Relaxed crystal structures

PbSe2 (I4/mcm), relaxed in rev-vdW-DF2:
{"group": "I4/mcm", "cell": {"a": 6.462, "c": 7.788}, "sites": [["Pb", "4a", 0, 0, 0.25], ["Se", "8h", 0.1321, 0.6321, 0]]}

CaPbSe2 (R-3m), relaxed in rev-vdW-DF2:
{"group": "R-3m", "cell": {"a": 4.262, "c": 21.124}, "sites": [["Ca", "3a", 0, 0, 0], ["Pb", "3b", 0, 0, 0.5], ["Se", "6c", 0, 0, 0.2551]]}

PbMgSe2 (R-3m), relaxed in rev-vdW-DF2:
{"group": "R-3m", "cell": {"a": 4.102, "c": 20.548}, "sites": [["Mg", "3a", 0, 0, 0], ["Pb", "3b", 0, 0, 0.5], ["Se", "6c", 0, 0, 0.2618]]}

PbMgSe2 (Pmmn), relaxed in rev-vdW-DF2:
{"group": "Pmmn", "origin": 2, "cell": {"a": 4.056, "b": 5.97, "c": 8.33}, "sites": [["Mg", "2a", 0.25, 0.25, 0.6163], ["Pb", "2a", 0.25, 0.25, 0.1285], ["Se", "2b", 0.25, 0.75, 0.1609], ["Se", "2b", 0.25, 0.75, 0.6037]]}

PbMgSe2 (Pmn21), relaxed in rev-vdW-DF2:
{"group": "Pmn2_1", "cell": {"a": 4.046, "b": 8.31, "c": 6.049}, "sites": [["Mg", "2a", 0, 0.6171, 0.295], ["Pb", "2a", 0, 0.1295, 0.2666], ["Se", "2a", 0, 0.1598, 0.7612], ["Se", "2a", 0, 0.6015, 0.7453]]}

PbMgSe2 (P3m1), relaxed in rev-vdW-DF2:
{"group": "P3m1", "cell": {"a": 4.25, "c": 7.395}, "sites": [["Pb", "1a", 0, 0, 0], ["Se", "1b", "1/3", "2/3", 0.3205], ["Mg", "1c", "2/3", "1/3", 0.4454], ["Se", "1c", "2/3", "1/3", 0.7933]]}

PbMgSe2 (Pmn21), relaxed in LDA:
{"group": "Pmn2_1", "cell": {"a": 3.984, "b": 8.149, "c": 5.896}, "sites": [["Mg", "2a", 0, 0.6172, 0.27], ["Pb", "2a", 0, 0.1288, 0.2481], ["Se", "2a", 0, 0.1586, 0.745], ["Se", "2a", 0, 0.6027, 0.7335]]}

Pb2MgSe3 (Imm2), relaxed in rev-vdW-DF2:
{"group": "Imm2", "cell": {"a": 4.154, "b": 12.718, "c": 6.071}, "sites": [["Mg", "2a", 0, 0, 0.04], ["Se", "2a", 0, 0, 0.4981], ["Pb", "4d", 0, 0.331, 0.0146], ["Se", "4d", 0, 0.3557, 0.5091]]}
